Relaxed surfaces of Y2Ir2Ge (C2/c)

Miller indices refer to the conventional cell with roughly a = 9.8 Å, b = 5.4 Å, c = 7.7 Å, beta = 102.8°. A slab's termination, or an adsorbate's site, needn't be the most stable one. Unless it was free, the lattice is the bulk crystal's, which may come from another functional.

A (11-1) slab (6 Ge, 12 Ir and 12 Y atoms), relaxed in r2SCAN:
30
Lattice="5.6163 0 0 1.4688 8.4759 0 0 0 27.0006" pbc="T T F"
Ge 3.489 5.533 7.794
Y 3.407 2.324 7.912
Ir 3.633 7.887 8.408
Y 6.383 6.819 8.519
Ir 5.061 4.201 9.243
Ir 1.984 4.2 9.294
Y 0.666 1.455 9.902
Ir 3.543 0.543 10.199
Y 3.633 6.276 10.779
Ge 3.574 3 10.926
Ge 6.505 7.691 11.872
Y 0.789 4.38 11.989
Ir 5.109 1.671 12.514
Y 2.324 0.625 12.908
Ir 2.404 6.438 13.5
Ir 5.011 6.456 13.501
Y 3.623 3.794 14.093
Ir 0.837 2.748 14.487
Y 5.157 0.038 15.011
Ge 0.911 5.203 15.128
Ge 2.372 1.419 16.075
Y 3.782 6.619 16.221
Ir 2.404 3.875 16.802
Y 5.281 2.964 17.099
Ir 3.963 0.219 17.706
Ir 0.885 0.218 17.758
Y 6.649 6.076 18.481
Ir 3.783 5.007 18.593
Y 2.539 2.095 19.088
Ge 3.926 7.361 19.206

A (101) slab (8 Ge, 16 Ir and 16 Y atoms), relaxed in r2SCAN:
40
Lattice="5.4487 0 0 0 13.7706 0 0 0 24.5786" pbc="T T F"
Ir 3.394 6.581 7.971
Ir 4.779 13.466 7.971
Y 0.744 2.232 8.083
Y 1.981 9.117 8.083
Ge 3.409 4.127 8.266
Ge 4.764 11.013 8.266
Y 0.747 5.882 8.583
Y 1.978 12.768 8.583
Ir 3.441 1.723 8.847
Ir 4.732 8.608 8.847
Ir 1.844 3.809 10.303
Ir 0.881 10.694 10.303
Y 3.433 6.49 10.686
Y 4.74 13.375 10.686
Ge 2.011 1.354 10.923
Ge 0.714 8.239 10.923
Y 4.573 3.155 11.188
Y 3.601 10.04 11.188
Ir 0.677 5.779 11.564
Ir 2.047 12.664 11.564
Ir 3.401 1.107 13.014
Ir 4.772 7.992 13.014
Y 1.848 3.73 13.39
Y 0.876 10.616 13.39
Ge 4.735 5.531 13.656
Ge 3.438 12.417 13.656
Y 0.709 0.395 13.893
Y 2.015 7.281 13.893
Ir 4.568 3.076 14.275
Ir 3.605 9.962 14.275
Ir 0.717 5.163 15.731
Ir 2.007 12.048 15.731
Y 3.471 1.003 15.996
Y 4.702 7.888 15.996
Ge 0.684 2.758 16.313
Ge 2.04 9.643 16.313
Y 3.468 4.653 16.495
Y 4.705 11.539 16.495
Ir 0.67 0.305 16.608
Ir 2.055 7.19 16.608

A (001) slab (8 Ge, 16 Ir and 16 Y atoms), relaxed in r2SCAN:
40
Lattice="5.4487 0 0 0 9.8225 0 0 0 30.3191" pbc="T T F"
Ge 1.859 0.542 7.817
Y 1.803 3.774 8.529
Y 4.676 8.783 8.495
Ir 1.994 8.521 9.433
Ir 3.427 1.383 9.499
Ir 4.698 3.531 9.647
Ir 0.885 6.278 9.651
Y 3.613 6.046 10.613
Y 0.819 1.2 10.735
Ge 3.438 9.388 11.334
Ge 0.746 4.468 11.432
Y 0.797 7.737 12.115
Y 3.497 2.867 12.172
Ir 3.465 7.659 13.235
Ir 2.004 0.444 13.278
Ir 0.729 2.754 13.311
Ir 4.72 5.374 13.324
Y 4.659 0.323 14.389
Y 1.946 5.249 14.429
Ge 1.98 8.528 15.139
Ge 4.704 3.625 15.18
Y 1.935 2.008 15.93
Y 4.671 6.904 15.891
Ir 4.728 1.886 17.041
Ir 1.996 6.779 16.995
Ir 3.453 9.399 17.008
Ir 0.741 4.494 17.084
Y 0.773 9.287 18.147
Y 3.521 4.416 18.204
Ge 3.471 7.685 18.887
Ge 0.714 2.766 18.985
Y 3.544 1.131 19.584
Y 0.888 6.107 19.706
Ir 3.61 5.875 20.668
Ir 1.974 8.623 20.672
Ir 0.702 0.947 20.821
Ir 4.718 3.632 20.886
Y 1.951 3.371 21.824
Y 4.528 8.379 21.79
Ge 4.584 1.789 22.503

A (010) slab (8 Ge, 16 Ir and 16 Y atoms), relaxed in r2SCAN:
40
Lattice="7.7041 0 0 2.1934 9.5744 0 0 0 24.7279" pbc="T T F"
Ge 1.926 0 7.535
Y 2.009 3.399 7.807
Y 4.037 6.175 7.807
Ir 3.903 1.263 7.946
Ir 2.143 8.311 7.946
Y 6.868 1.374 8.812
Y 6.882 8.2 8.812
Ir 4.689 3.539 8.859
Ge 6.875 4.787 8.862
Ir 9.06 6.036 8.859
Ir 8.473 3.43 10.294
Ir 5.276 6.144 10.294
Ge 3.023 4.787 10.429
Y 3.037 1.42 10.466
Y 3.008 8.154 10.466
Ir 7.955 1.252 11.582
Y 5.752 3.396 11.562
Y 7.997 6.179 11.562
Ir 5.794 8.322 11.582
Ge 5.778 0 11.669
Ge 1.926 0 13.059
Ir 4.103 1.252 13.145
Ir 1.942 8.322 13.145
Y 1.9 3.396 13.165
Y 4.145 6.179 13.165
Y 6.89 1.42 14.262
Ge 6.875 4.787 14.299
Y 6.86 8.154 14.262
Ir 4.621 3.43 14.434
Ir 1.424 6.144 14.434
Y 3.016 1.374 15.916
Ir 0.837 3.539 15.869
Ge 3.023 4.787 15.866
Ir 5.208 6.036 15.869
Y 3.03 8.2 15.916
Ir 7.755 1.263 16.782
Ir 5.995 8.311 16.782
Y 5.861 3.399 16.921
Y 7.889 6.175 16.921
Ge 5.778 0 17.193
